Relaxed surfaces of AsB3O6 (P212121)

Miller indices refer to the conventional cell with roughly a = 4.9 Å, b = 8.9 Å, c = 12.2 Å. A slab's termination, or an adsorbate's site, needn't be the most stable one. Unless it was free, the lattice is the bulk crystal's, which may come from another functional.

A (111) slab (12 As, 36 B and 72 O atoms), relaxed in r2SCAN with the first 44 atoms held:
120
Lattice="10.1128 0 0 2.3399 12.9167 0 0 0 26.3542" pbc="T T F"
O 2.754 12.837 10.966
As 1.495 1.347 11.133
O 7.711 8.923 11.363
O 11.992 10.737 11.547
B 2.812 11.727 11.739
O 7.322 4.762 11.828
O 5.415 9.298 11.888
As 5.632 5.322 11.988
O 11.139 8.616 12.067
O 9.236 3.479 12.237
O 1.509 5.959 12.166
B 6.754 9.491 12.173
B 1.907 9.609 12.336
O 0.897 1.937 12.698
B 8.227 4.288 12.729
O 3.778 11.595 12.715
O 4.872 3.914 12.761
As 10.54 7.179 12.924
B 10.129 2.881 13.107
B 5.282 2.687 13.161
O 6.621 2.358 13.264
O 7.164 10.202 13.251
O 4.325 1.738 13.44
O 2.8 9.534 13.389
O 5.949 6.289 13.471
B 3.809 10.474 13.509
B 4.704 0.51 13.927
B 6.997 1.168 13.862
O 3.66 6.769 13.898
O 8.332 0.953 14.022
O 8.258 4.67 14.049
O 6.036 0.226 14.141
B 4.992 6.858 14.243
O 6.087 12.5 14.176
O 10.157 3.271 14.428
O 1.364 7.264 14.444
O 4.714 10.283 14.509
B 2.699 7.332 14.703
As 6.404 10.821 14.733
B 9.224 4.166 14.894
O 10.527 11.429 14.991
As 11.608 12.856 15.158
O 5.371 7.515 15.389
O 3.075 7.89 15.913
O 3.129 1.27 6.82
As 3.277 2.97 6.982
O 4.529 12.085 7.378
B 3.094 0.127 7.639
O 9.701 6.186 7.789
O 8.097 10.118 7.784
O 3.669 9.933 7.894
As 8.033 6.791 7.968
O 1.398 4.738 8.234
O 3.134 7.175 8.2
B 4.438 10.953 8.222
B 8.787 10.882 8.444
O 7.225 5.28 8.538
O 4.009 0.045 8.647
O 3.104 3.182 8.681
B 10.609 5.708 8.672
As 2.697 8.62 8.857
B 7.632 4.112 9.071
B 2.285 4.237 9.135
O 9.45 11.739 9.175
O 8.961 3.8 9.278
O 6.668 3.154 9.358
O 5.221 11.002 9.386
B 6.236 11.898 9.527
O 8.267 7.532 9.569
B 7.049 1.97 9.928
B 9.334 2.609 9.862
O 5.984 8.145 9.889
O 0.559 2.367 9.998
O 10.694 6.131 9.98
O 8.371 1.668 10.146
O 6.084 1.066 10.266
B 7.309 8.209 10.251
O 2.397 4.646 10.421
O 3.69 8.714 10.438
O 7.121 11.731 10.557
B 5.006 8.727 10.682
As 8.782 12.323 10.791
B 1.491 5.605 10.858
O 9.611 9.326 15.474
B 10.574 10.293 15.709
O 8.661 7.206 15.851
B 9.582 8.137 16.11
O 4.841 3.133 16.23
O 9.31 4.614 16.175
B 4.422 8.071 16.227
As 3.109 3.661 16.376
O 6.864 1.999 16.498
O 8.713 0.498 16.718
O 11.519 10.071 16.676
O 2.275 2.143 16.849
As 8.18 5.807 16.893
B 5.722 2.563 17.083
B 7.636 1.125 17.242
O 10.567 7.914 17.155
O 4.792 8.83 17.276
B 2.603 0.943 17.396
B 11.61 8.954 17.435
O 3.927 0.619 17.65
O 1.66 0.021 17.761
O 3.281 4.463 17.926
B 10.57 6.62 17.938
B 2.984 5.806 18.238
O 1.563 6.02 18.235
O 9.306 6.195 18.216
O 5.575 2.45 18.447
O 7.282 0.805 18.526
O 3.88 6.707 18.514
O 2.177 8.712 18.527
B 4.384 11.837 18.547
O 3.645 10.739 18.574
B 6.042 1.242 18.92
As 3.96 8.893 18.875
B 6.463 12.907 18.878
O 5.567 11.979 19.295
O 5.228 0.362 19.59

A (102) slab (12 As, 36 B and 72 O atoms), relaxed in r2SCAN with the first 42 atoms held:
120
Lattice="8.866 0 0 0 15.5982 0 0 0 26.3968" pbc="T T F"
O 0.273 4.762 11.079
O 4.706 3.465 11.516
O 3.041 0.453 11.574
B 4.314 15.545 11.764
O 0.617 8.777 11.852
B 8.56 4.799 12.303
O 0.973 1.162 12.41
O 7.25 4.407 12.478
O 4.16 10.465 12.517
O 3.46 12.999 12.521
O 3.816 5.785 12.576
O 3.991 8.123 12.581
B 2.25 0.766 12.667
B 4.552 6.892 12.835
B 4.739 9.263 12.753
As 4.957 12.056 12.77
As 3.909 4.065 13.011
B 2.182 12.837 12.964
O 1.392 13.972 13.027
O 4.875 15.571 13.021
O 6.049 9.179 13.174
O 1.616 11.612 13.222
As 8.342 1.128 13.386
O 0.442 5.22 13.376
O 5.825 6.819 13.37
B 6.615 7.954 13.432
As 0.524 8.735 13.627
B 0.306 11.528 13.644
B 0.119 13.899 13.562
B 6.683 4.427 13.73
O 8.424 12.668 13.816
O 8.249 15.006 13.82
O 2.817 0.786 13.919
O 7.893 7.792 13.876
O 8.593 10.327 13.88
O 5.406 4.031 13.986
B 4.127 0.394 14.094
O 5.05 12.014 14.545
B 8.746 5.246 14.633
O 7.474 4.74 14.823
O 0.273 1.728 14.881
O 4.706 0.431 15.318
O 5.179 6.258 7.779
O 7.319 7.74 7.84
O 0.294 9.224 7.791
O 3.262 4.898 7.925
B 4.523 5.204 8.343
O 0.958 11.442 8.326
B 8.406 8.287 8.45
O 4.899 8.814 8.36
O 4.494 11.167 8.539
O 1.061 4.629 8.584
B 0.961 10.106 8.6
O 3.717 0.691 8.74
O 4.234 13.542 8.691
B 5.259 10.048 8.784
B 2.372 4.468 8.885
As 5.921 7.411 8.896
B 4.946 12.412 8.924
B 2.378 0.603 8.954
O 1.604 1.745 9.007
O 1.761 14.976 9.015
As 5.068 15.143 8.977
O 8.677 13.68 9.138
B 0.394 14.903 9.096
O 8.49 0.427 9.178
B 0.247 1.658 9.243
O 5.075 4.535 9.426
O 8.306 2.703 9.54
As 8.414 4.475 9.477
O 6.456 10.176 9.488
O 6.167 12.518 9.576
O 8.669 7.973 9.777
O 1.429 9.699 9.842
B 6.947 11.421 9.827
As 0.77 12.367 9.855
O 2.857 4.021 10.101
B 4.21 3.971 10.34
O 8.167 11.487 10.428
B 0.635 8.794 10.515
O 5.079 15.068 10.754
O 0.646 5.723 15.643
B 5.068 11.997 15.882
O 3.734 9.305 15.969
B 8.643 1.222 16.057
O 7.29 1.172 16.296
As 5.203 8.424 16.541
B 2.514 9.37 16.569
O 5.862 11.092 16.555
O 4.236 12.818 16.62
O 1.734 8.273 16.821
As 3.981 0.718 16.919
O 3.873 2.49 16.857
O 2.023 10.615 16.908
O 0.642 0.658 16.971
B 4.68 3.535 17.154
O 4.057 4.766 17.219
B 4.827 5.888 17.3
O 4.244 7.111 17.259
O 6.037 3.448 17.39
B 6.811 4.59 17.443
As 0.635 5.649 17.42
O 6.194 5.816 17.382
B 6.805 0.725 17.512
B 0.513 8.379 17.473
As 1.489 13.38 17.501
B 0.826 10.743 17.613
O 8.15 4.502 17.657
O 8.667 7.249 17.706
O 5.494 0.564 17.813
B 5.394 10.685 17.797
O 0.061 9.625 17.858
B 3.973 12.504 17.947
O 0.466 11.977 18.037
O 5.391 9.349 18.071
B 0.09 15.587 18.054
O 7.695 0.295 18.471
O 4.727 11.567 18.606
O 2.886 13.051 18.557
O 0.746 14.533 18.618

A (102) slab (20 As, 60 B and 120 O atoms), relaxed in r2SCAN with the first 42 atoms held:
200
Lattice="8.866 0 0 0 15.5982 0 0 0 34.0014" pbc="T T F"
O 0.273 1.728 14.881
O 4.706 0.431 15.318
O 3.041 13.017 15.377
B 4.314 12.511 15.566
O 0.617 5.743 15.655
B 8.56 1.765 16.105
O 0.973 13.726 16.213
O 7.25 1.373 16.28
O 4.16 7.431 16.32
O 3.46 9.965 16.323
O 3.816 2.751 16.379
O 3.991 5.089 16.383
B 2.25 13.33 16.469
B 4.552 3.858 16.637
B 4.739 6.229 16.555
As 4.957 9.022 16.573
As 3.909 1.031 16.814
B 2.182 9.803 16.767
O 1.392 10.938 16.829
O 4.875 12.537 16.823
O 6.049 6.145 16.977
O 1.616 8.578 17.025
O 0.442 2.186 17.178
O 5.825 3.785 17.172
B 6.615 4.92 17.235
As 8.342 13.693 17.188
As 0.524 5.701 17.429
B 0.306 8.494 17.446
B 0.119 10.865 17.365
B 6.683 1.393 17.532
O 8.424 9.634 17.618
O 8.249 11.972 17.623
O 7.893 4.758 17.678
O 8.593 7.293 17.682
O 2.817 13.35 17.721
O 5.406 0.997 17.789
B 4.127 12.958 17.896
O 5.05 8.98 18.347
B 8.746 2.212 18.435
O 7.474 1.706 18.625
O 0.273 14.293 18.683
O 4.706 12.995 19.12
O 4.515 7.886 7.902
O 7.035 8.63 7.895
O 0.274 9.704 7.855
O 2.78 6.297 8
O 1.35 11.741 8.324
B 4.01 6.73 8.402
O 5.03 10.351 8.399
B 8.243 8.872 8.468
O 0.651 14.213 8.518
O 0.749 5.318 8.552
O 5.015 12.7 8.552
O 4.992 15.038 8.634
B 0.999 15.524 8.639
O 2.323 0.263 8.73
O 0.023 0.889 8.698
B 1.032 10.475 8.697
B 2.697 1.579 8.842
O 3.997 1.967 8.784
B 5.629 11.498 8.789
O 1.719 2.547 8.929
B 2.059 5.493 8.855
B 5.613 13.879 8.94
As 5.548 1.106 8.999
B 0.393 2.194 8.958
As 5.62 8.762 8.978
O 8.261 3.071 9.237
O 4.702 6.06 9.401
O 6.861 11.467 9.438
As 8.226 4.831 9.533
As 1.406 13.002 9.577
O 6.813 13.838 9.631
O 8.515 8.372 9.736
B 7.478 12.649 9.815
O 2.673 4.984 9.98
O 1.35 10.013 9.967
B 3.993 5.223 10.238
O 8.715 12.591 10.391
B 0.647 8.955 10.489
O 5.527 0.929 10.771
O 0.256 4.878 11.08
O 4.627 4.719 11.333
O 3.242 1.087 11.545
B 4.592 0.862 11.745
O 0.928 8.444 11.713
B 8.556 4.864 12.302
O 4.47 10.769 12.297
O 1.049 1.329 12.359
O 7.225 4.544 12.451
O 3.707 13.298 12.538
B 2.365 1.093 12.621
B 4.949 9.558 12.659
O 4.073 8.502 12.764
As 5.181 12.338 12.795
As 3.842 4.502 12.932
O 6.289 9.366 12.924
B 2.401 13.049 12.851
O 1.566 14.143 12.933
O 5.056 0.593 13.013
O 1.877 11.784 12.971
B 4.526 7.26 13.144
O 3.628 6.248 13.211
As 8.413 1.203 13.323
B 6.76 8.142 13.332
B 0.549 11.628 13.297
O 0.462 5.158 13.399
As 0.749 8.779 13.428
O 8.849 10.395 13.381
B 0.272 13.989 13.387
O 5.863 7.087 13.453
O 8.054 7.893 13.644
O 8.625 12.722 13.562
O 8.335 15.052 13.645
B 6.644 4.554 13.69
O 2.87 0.957 13.893
O 5.339 4.215 13.879
B 4.199 0.655 14.08
O 5.081 12.044 14.547
B 8.74 5.24 14.637
O 7.432 4.81 14.804
O 2.999 9.913 19.198
B 4.307 9.483 19.364
O 0.648 2.679 19.454
B 8.632 14.068 19.921
O 0.906 10.508 20.123
O 7.303 13.766 20.109
B 2.211 10.169 20.311
O 4.192 2.001 20.439
O 3.621 6.83 20.357
O 3.902 15.27 20.357
O 1.43 7.636 20.549
B 4.705 0.734 20.615
O 4.416 4.328 20.62
As 5.182 5.944 20.573
O 4.895 9.565 20.602
B 4.982 3.095 20.704
B 2.327 6.582 20.669
As 3.98 13.52 20.679
O 8.061 8.476 20.791
B 0.093 7.463 20.857
O 6.31 2.939 21.031
O 0.623 14.13 20.988
O 5.999 0.58 21.068
B 6.834 1.675 21.15
O 1.856 5.357 21.077
As 8.275 10.221 21.069
As 0.748 2.385 21.207
O 8.506 6.221 21.237
B 0.516 5.165 21.343
B 6.798 13.63 21.381
O 8.14 1.425 21.463
O 2.792 10.179 21.55
O 5.482 13.394 21.642
O 0.037 3.954 21.705
B 4.123 9.859 21.7
O 5.361 6.279 22.288
B 0.159 13.861 22.256
O 7.675 13.636 22.457
O 0.194 10.005 22.668
O 4.689 9.845 22.921
O 1.094 13.794 23.231
B 5.079 5.768 23.512
O 4.282 2.133 23.61
B 8.426 9.5 23.763
O 5.783 4.711 24.034
O 7.106 9.739 24.022
B 3.045 2.074 24.186
O 4.082 6.351 24.265
O 2.38 0.885 24.371
As 5.839 1.721 24.425
As 3.793 9.892 24.469
O 2.428 3.256 24.564
O 0.269 8.663 24.601
O 3.828 11.652 24.764
As 1.187 5.961 25.024
B 4.826 12.53 25.044
As 1.115 13.617 25.003
B 1.18 0.845 25.061
B 6.492 9.231 25.147
O 6.152 12.176 25.073
B 1.196 3.225 25.213
O 8.43 12.756 25.217
B 7.13 13.144 25.16
B 5.465 4.249 25.305
O 4.456 13.834 25.303
O 6.756 14.46 25.272
O 0.582 2.023 25.45
O 5.181 9.405 25.449
B 5.432 14.798 25.362
O 0.559 15.283 25.367
O 5.084 0.51 25.484
B 3.81 5.851 25.533
O 0.597 4.373 25.602
B 8.443 7.993 25.6
O 5.783 2.983 25.677
O 7.213 8.426 26.001
O 4.707 5.019 26.146
O 2.602 6.094 26.106
O 0.082 6.837 26.099

A (103) slab (16 As, 48 B and 96 O atoms), relaxed in r2SCAN with the first 82 atoms held:
160
Lattice="8.866 0 0 0 19.0162 0 0 0 29.643" pbc="T T F"
As 8.342 14.071 11.592
O 3.816 18.795 11.731
O 5.05 9.221 11.786
As 3.909 17.022 11.813
O 2.817 13.629 12.047
B 4.127 13.209 12.14
B 4.552 0.812 12.205
O 3.991 2.069 12.202
O 0.442 18.082 12.401
B 4.739 3.151 12.599
O 4.16 4.376 12.608
B 6.683 17.234 12.589
O 5.825 0.633 12.715
O 3.041 10.038 12.801
O 5.406 16.794 12.762
B 4.314 9.504 12.886
B 6.615 1.733 13.003
O 6.049 2.985 12.995
O 3.46 6.859 13.119
As 4.957 5.884 13.175
O 0.273 14.359 13.178
As 0.524 2.459 13.35
O 4.706 13.001 13.346
O 7.893 1.485 13.405
O 1.616 5.359 13.529
B 2.182 6.611 13.521
B 8.746 17.856 13.638
O 7.474 17.322 13.723
O 1.392 7.71 13.809
O 0.973 10.566 13.763
O 8.593 3.968 13.916
B 0.306 5.193 13.925
B 2.25 10.126 13.935
O 4.875 9.278 14.123
O 8.424 6.275 14.322
B 0.119 7.532 14.319
B 8.56 14.151 14.385
O 7.25 13.731 14.478
As 8.342 10.338 14.711
O 0.617 18.139 14.738
O 8.249 8.565 14.793
O 3.816 15.062 14.85
O 5.05 5.488 14.905
As 3.909 13.289 14.932
O 2.817 9.896 15.165
B 4.127 9.476 15.258
B 4.552 16.095 15.324
O 3.991 17.352 15.321
O 0.442 14.349 15.52
O 4.16 0.643 15.727
B 6.683 13.501 15.708
B 4.739 18.434 15.718
O 5.825 15.917 15.834
O 3.041 6.305 15.92
O 5.406 13.061 15.88
B 4.314 5.771 16.005
B 6.615 17.016 16.122
O 6.049 18.268 16.114
O 3.46 3.125 16.238
As 4.957 2.151 16.293
O 0.273 10.626 16.297
O 4.706 9.267 16.465
O 7.893 16.768 16.524
As 0.524 17.743 16.468
O 1.616 1.626 16.648
B 2.182 2.878 16.64
O 7.474 13.589 16.841
B 8.746 14.123 16.757
O 1.392 3.977 16.928
O 0.973 6.833 16.881
O 8.593 0.235 17.035
B 0.306 1.46 17.044
B 2.25 6.393 17.054
O 4.875 5.545 17.242
O 8.424 2.542 17.441
B 0.119 3.799 17.438
B 8.56 10.418 17.503
O 7.25 9.998 17.596
As 8.342 6.605 17.83
O 8.249 4.832 17.912
O 0.617 14.406 17.857
As 3.909 9.556 18.051
O 7.111 3.504 8.647
O 5.109 13.183 8.681
O 0.092 5.026 8.843
B 8.474 3.719 8.942
O 4.479 8.654 9.203
O 5.15 2.244 9.326
O 3.922 6.363 9.291
O 0.315 2.629 9.355
B 6.509 2.673 9.544
B 4.842 7.399 9.463
As 3.484 2.432 9.631
O 3.292 4.134 9.668
B 4.378 13.388 9.746
O 3.061 13.891 9.699
B 4.256 5.142 9.752
O 6.101 7.1 9.936
O 8.813 7.714 9.932
O 1.799 9.197 10.185
As 5.124 10.048 10.164
O 3.562 10.859 10.152
O 5.465 4.864 10.319
As 0.38 6.016 10.332
B 0.454 8.945 10.313
B 6.439 5.868 10.4
B 2.277 10.479 10.361
B 8.629 1.92 10.542
O 8.754 0.455 10.563
O 7.14 2.155 10.6
O 1.411 11.499 10.674
O 0.957 14.314 10.665
O 8.486 9.948 10.798
B 2.26 13.881 10.798
O 7.622 5.566 10.981
B 0.108 11.246 11.027
O 4.92 13.141 11.036
O 7.187 17.742 11.4
B 8.412 18.475 11.397
O 0.497 2.631 11.628
O 8.205 12.239 11.559
O 4.93 1.98 18.015
O 3.772 11.388 18.084
B 3.979 5.152 18.246
O 2.754 5.885 18.243
O 0.487 10.486 18.607
B 4.541 12.381 18.616
O 3.189 18.061 18.662
B 6.693 9.746 18.845
O 4.053 13.678 18.845
O 2.708 2.456 19.043
O 5.39 9.313 18.978
O 5.844 12.128 18.969
B 4.196 2.69 19.101
O 4.321 4.155 19.08
B 2.006 17.759 19.243
B 6.71 13.148 19.282
B 4.887 14.682 19.33
As 4.813 17.611 19.311
O 1.032 18.763 19.324
O 7.995 12.768 19.491
As 0.691 13.579 19.479
O 6.232 14.43 19.458
O 4.38 15.913 19.711
O 1.668 16.527 19.707
O 7.494 9.736 19.944
B 8.811 10.238 19.897
B 8.689 18.485 19.891
O 7.725 0.476 19.975
As 7.917 2.178 20.012
B 2.076 1.937 20.099
B 0.409 16.227 20.18
O 4.748 1.981 20.288
O 0.717 2.366 20.317
O 0.046 14.973 20.44
O 8.355 17.264 20.352
B 4.041 0.892 20.701
O 4.525 18.601 20.799
O 2.678 1.106 20.996
O 0.676 10.444 20.962

A (110) slab (12 As, 36 B and 72 O atoms), relaxed in r2SCAN:
120
Lattice="10.1128 0 0 0 12.1923 0 0 0 27.4489" pbc="T T F"
O 7.624 7.633 7.011
As 6.017 8.376 6.961
O 0.801 2.442 7.446
O 5.071 7.106 7.791
O 9.371 6.249 7.85
B 8.499 7.32 8.012
As 1.907 3.568 8.318
O 6.128 9.526 8.327
B 0.72 1.48 8.43
O 0.259 0.267 8.455
B 5.414 6.157 8.688
O 3.811 10.031 8.734
O 0.786 4.727 8.868
B 0.074 5.916 8.895
B 5.159 10.322 8.853
O 4.407 5.324 9.14
O 6.705 5.944 9.112
O 8.613 8.103 9.125
B 2.837 10.908 9.207
O 1.545 10.605 9.257
O 5.559 11.45 9.54
O 1.418 2.081 9.571
B 0.466 11.548 9.631
O 3.296 12.155 9.666
O 9.341 10.894 9.89
B 4.625 0.149 9.99
O 0.245 6.723 9.985
B 4.713 4.38 10.086
B 7.008 4.986 10.065
B 9.508 7.81 10.131
O 8.321 4.76 10.324
O 3.707 3.576 10.528
O 5.986 4.201 10.551
B 1.661 1.239 10.736
O 4.999 1.222 10.731
O 0.886 0.163 10.816
As 8.5 10.091 11.158
O 4.932 7.472 11.296
As 3.256 8.109 11.27
O 9.519 8.555 11.25
As 9.236 4.127 11.73
O 2.446 1.683 11.753
As 4.106 2.322 11.803
O 8.029 2.88 12.141
O 6.892 6.468 12.082
O 3.672 9.643 12.125
B 5.88 7.394 12.274
O 1.387 10.093 12.531
O 2.54 7.235 12.646
B 2.711 10.41 12.704
O 9.215 10.818 12.657
O 8.806 5.321 12.957
B 7.88 6.305 13.038
B 0.408 10.953 12.975
B 8.139 2.034 13.195
O 7.177 1.073 13.351
B 2.922 6.179 13.404
O 5.95 8.245 13.352
O 3.075 11.501 13.457
O 4.251 5.851 13.573
O 0.765 11.947 13.876
B 2.095 0.083 14.045
O 1.942 5.404 13.991
O 9.179 2.149 14.097
O 7.952 7.169 14.098
B 6.99 8.131 14.254
B 7.249 0.209 14.411
B 4.609 4.856 14.474
O 6.323 11.417 14.492
B 2.306 4.314 14.745
O 2.477 1.138 14.803
O 5.914 4.721 14.791
O 3.629 3.997 14.918
B 9.249 1.298 15.175
O 1.344 3.547 15.324
O 7.1 8.976 15.308
O 8.237 0.372 15.367
As 0.911 8.418 15.646
O 2.57 7.779 15.696
As 5.893 10.223 15.719
O 0.085 1.376 16.153
As 1.76 2.013 16.179
O 5.61 2.459 16.199
As 6.629 3.995 16.291
O 4.13 6.259 16.633
O 0.018 7.318 16.718
B 3.355 7.335 16.713
O 1.309 9.672 16.921
O 9.143 10.297 16.898
O 6.808 10.856 17.125
B 5.621 1.714 17.317
B 0.304 10.476 17.363
B 8.121 11.082 17.384
O 4.771 0.627 17.464
B 0.391 6.245 17.459
O 5.788 4.798 17.559
B 4.55 5.452 17.818
O 1.72 6.059 17.783
O 9.57 5.354 17.909
O 3.598 8.178 17.877
O 3.471 4.509 18.192
B 2.179 4.812 18.242
O 6.516 2.007 18.324
O 0.609 11.42 18.308
O 8.424 12.04 18.337
B 9.97 4.226 18.596
O 4.231 10.823 18.581
B 4.942 12.013 18.554
O 1.205 3.935 18.715
B 9.715 0.06 18.76
O 4.757 6.363 18.994
B 4.296 7.576 19.019
O 9.001 3.43 19.122
As 3.109 9.664 19.131
B 6.63 1.223 19.437
O 5.758 0.153 19.599
O 10.058 1.01 19.658
O 4.215 8.538 20.003
O 7.505 1.537 20.438
As 9.112 2.279 20.487

A (011) slab (8 As, 24 B and 48 O atoms), relaxed in r2SCAN:
80
Lattice="4.8644 0 0 0 15.0751 0 0 0 28.2258" pbc="T T F"
As 1.553 8.662 7.155
O 3.387 1.803 7.461
O 0.048 7.934 7.638
O 1.463 0.51 7.989
B 2.227 1.696 8.057
O 2.095 9.588 8.505
B 0.426 0.307 8.834
O 4.71 14.128 8.826
O 1.699 2.723 8.877
O 3.249 6.824 8.868
B 4.354 7.616 8.87
As 3.309 13.391 9.557
B 1.632 10.119 9.71
O 0.606 11.007 9.704
O 0.064 1.234 9.795
B 0.715 2.454 9.759
O 0.025 8.125 10.015
O 1.747 5.484 10.09
B 2.721 6.397 10.094
O 2.637 14.665 10.578
O 0.262 3.381 10.693
O 2.351 9.821 10.832
B 0.265 11.652 10.9
O 4.168 12.58 10.955
O 3.217 6.968 11.246
B 4.214 7.904 11.225
B 3.157 0.506 11.437
O 2.507 1.72 11.515
As 1.016 4.698 11.571
B 1.92 10.348 12.052
O 0.938 11.305 12.05
O 2.518 3.995 12.227
B 3.012 2.734 12.291
O 4.653 8.602 12.293
O 4.134 0.212 12.369
B 4.556 1.196 13.234
O 4.011 2.454 13.207
O 2.452 9.96 13.228
As 3.854 9.058 13.848
O 3.077 7.467 14.056
O 0.644 0.922 14.17
As 1.422 14.406 14.378
O 1.578 5.935 15.019
B 2.124 7.193 14.992
O 0.019 13.504 14.998
B 0.58 5.656 15.935
O 1.702 8.177 15.857
O 2.221 14.862 15.932
O 0.085 4.394 15.999
O 3.37 12.159 16.176
B 4.352 13.116 16.173
As 3.448 3.691 16.655
O 0.075 6.67 16.711
B 0.725 7.883 16.789
B 1.781 0.485 17.001
O 0.785 1.421 16.979
O 1.736 10.884 17.271
B 2.697 11.812 17.326
O 4.784 13.643 17.394
O 2.694 5.008 17.533
O 0.205 8.799 17.647
B 0.289 1.992 18.132
O 4.179 2.905 18.136
O 2.458 0.264 18.211
O 2.496 7.155 18.431
B 3.147 5.936 18.466
O 3.038 12.457 18.522
B 4.065 13.345 18.516
As 0.877 10.073 18.668
O 4.131 5.666 19.348
B 1.921 0.773 19.356
O 0.817 1.565 19.358
B 2.858 8.082 19.392
O 2.278 9.336 19.4
O 4.527 13.876 19.72
B 4.659 6.693 20.168
O 3.895 7.88 20.237
O 2.48 0.455 20.588
O 0.955 6.586 20.765
As 3.986 14.803 21.071

A (011) slab (8 As, 24 B and 48 O atoms), relaxed in r2SCAN:
80
Lattice="4.8644 0 0 0 15.0751 0 0 0 28.2258" pbc="T T F"
As 1.523 8.758 7.151
O 3.368 1.83 7.406
O 0.037 8 7.644
O 1.468 0.524 7.975
B 2.223 1.715 8.031
O 2.11 9.611 8.534
B 0.434 0.321 8.825
O 4.724 14.141 8.825
O 1.71 2.738 8.863
O 3.253 6.858 8.861
B 4.348 7.664 8.872
As 3.325 13.4 9.561
B 0.722 2.473 9.743
B 1.641 10.142 9.735
O 0.617 11.034 9.726
O 0.062 1.258 9.771
O 0.016 8.166 10.023
O 1.753 5.505 10.071
B 2.723 6.423 10.081
O 2.639 14.684 10.562
O 0.27 3.401 10.675
O 2.353 9.841 10.861
B 0.271 11.675 10.922
O 4.181 12.61 10.97
O 3.211 6.989 11.241
B 4.204 7.928 11.23
B 3.156 0.524 11.424
O 2.505 1.736 11.504
As 1.024 4.72 11.552
B 1.914 10.361 12.081
O 0.934 11.32 12.076
O 2.526 4.015 12.206
B 3.015 2.752 12.276
O 4.641 8.613 12.308
O 4.135 0.231 12.353
B 4.553 1.211 13.223
O 4.013 2.471 13.193
O 2.44 9.965 13.257
As 3.842 9.053 13.866
O 3.063 7.459 14.058
O 0.631 0.93 14.168
As 1.41 14.412 14.36
O 1.58 5.918 15.033
B 2.121 7.178 15.002
O 0.007 13.499 14.969
B 0.583 5.637 15.95
O 1.703 8.158 15.873
O 2.209 14.851 15.918
O 0.094 4.374 16.02
B 4.346 13.104 16.145
O 3.366 12.144 16.15
As 3.456 3.669 16.674
O 0.073 6.653 16.722
B 0.724 7.865 16.802
B 1.772 0.461 16.996
O 0.779 1.4 16.985
O 1.749 10.854 17.256
B 2.704 11.79 17.304
O 4.786 13.623 17.365
O 2.703 4.988 17.551
O 0.207 8.781 17.664
B 0.29 1.966 18.144
O 2.448 0.223 18.202
O 4.185 2.884 18.155
B 3.154 5.916 18.483
O 2.494 7.131 18.455
O 3.05 12.43 18.5
B 4.074 13.322 18.491
As 0.892 10.064 18.665
B 1.916 0.726 19.354
O 0.821 1.531 19.364
O 4.142 5.651 19.362
B 2.866 8.068 19.401
O 2.291 9.323 19.401
O 4.542 13.854 19.692
B 4.655 6.674 20.194
O 3.9 7.865 20.251
O 2.469 0.389 20.581
O 0.936 6.559 20.82
As 3.955 14.707 21.074

A (021) slab (12 As, 36 B and 72 O atoms), relaxed in r2SCAN with the first 43 atoms held:
120
Lattice="4.8644 0 0 0 25.9464 0 0 0 26.3508" pbc="T T F"
B 1.901 3.066 11.079
O 3.367 15.018 11.106
O 0.934 4.014 11.332
B 4.333 15.966 11.36
O 2.154 17.684 11.643
B 3.159 8.32 11.69
O 0.279 11.29 11.897
O 1.857 13.394 11.878
O 2.389 2.354 12.121
O 2.5 9.46 12.116
O 3.008 25.67 12.131
B 2.791 14.336 12.15
As 3.802 1.313 12.401
O 4.125 7.764 12.495
O 1.498 23.929 12.583
O 4.797 16.141 12.65
B 1.706 17.98 12.895
B 2.074 25.123 12.945
O 0.043 22.149 13.045
As 1.062 12.349 13.106
B 2.964 10.155 13.218
O 0.74 18.922 13.155
O 3.172 14.598 13.45
B 0.531 23.365 13.386
As 3.494 21.172 13.499
O 2.475 11.371 13.559
B 4.506 8.398 13.659
B 4.138 15.54 13.709
O 3.93 9.591 14.021
O 2.365 17.379 13.954
O 1.692 25.756 14.11
As 1.37 6.261 14.203
O 4.822 5.22 14.483
O 0.576 7.851 14.473
B 0.358 19.184 14.454
O 0.068 24.06 14.488
O 4.289 20.127 14.727
O 2.711 22.23 14.707
B 0.727 25.201 14.914
O 4.586 15.836 14.961
B 1.901 17.554 15.245
O 3.367 3.56 15.272
O 0.934 18.502 15.498
O 3.012 1.123 7.027
As 2.947 12.791 7.216
O 1.338 12.972 7.206
O 1.223 22.453 7.234
O 2.573 24.744 7.343
O 2.664 3.419 7.597
B 3.428 2.265 7.664
B 0.263 21.667 7.813
B 3.055 25.93 7.802
O 3.899 22.236 8.005
O 3.175 11.24 8.093
As 1.38 23.868 8.341
O 0.55 20.471 8.437
O 1.617 9.477 8.453
O 4.48 2.172 8.563
B 2.015 3.672 8.772
B 2.158 10.686 8.825
O 0.13 7.705 8.863
O 2.197 17.77 8.871
O 1.149 4.701 9.016
O 3.514 0.074 9.105
B 0.611 8.927 9.211
B 3.23 22.005 9.18
As 3.553 6.759 9.264
B 4.19 1.2 9.522
B 4.689 20.174 9.565
O 2.264 22.876 9.57
O 2.313 2.808 9.807
O 1.721 11.312 9.967
O 3.627 20.95 9.974
As 1.24 17.812 10.145
B 0.504 4.777 10.254
O 0.098 9.603 10.296
O 0.072 16.544 10.281
O 4.314 5.604 10.435
O 0.169 19.149 10.407
O 2.747 7.735 10.531
B 0.736 10.751 10.73
O 4.621 1.357 10.802
B 4.214 4.611 15.508
O 2.178 6.216 15.802
B 3.169 22.776 15.869
O 0.327 25.778 16.083
O 1.981 1.905 16.177
O 2.642 14.358 16.249
O 2.46 16.926 16.306
O 2.543 23.925 16.311
B 2.927 2.848 16.384
As 3.753 15.73 16.55
O 4.135 22.192 16.641
O 1.253 12.521 16.659
O 4.514 5 16.785
O 4.777 10.581 17.049
B 2.325 13.306 17.042
B 1.715 6.454 17.055
As 1.135 0.823 17.338
O 1.068 7.624 17.421
B 3.038 24.58 17.42
B 0.836 11.483 17.466
O 3.455 3.085 17.657
B 4.593 22.818 17.78
O 2.533 25.779 17.806
B 4.199 4.217 17.876
O 1.875 5.511 18.072
As 3.759 9.606 18.176
O 3.05 12.986 18.183
O 4.047 24.017 18.171
O 0.755 22.252 18.477
B 0.484 7.446 18.677
O 1.452 11.302 18.681
As 0.952 20.463 18.671
B 2.718 11.805 18.821
B 0.729 5.73 18.857
O 4.317 19.931 18.945
O 4.748 4.651 19.056
O 4.731 8.512 19.238
O 3.653 10.966 19.363
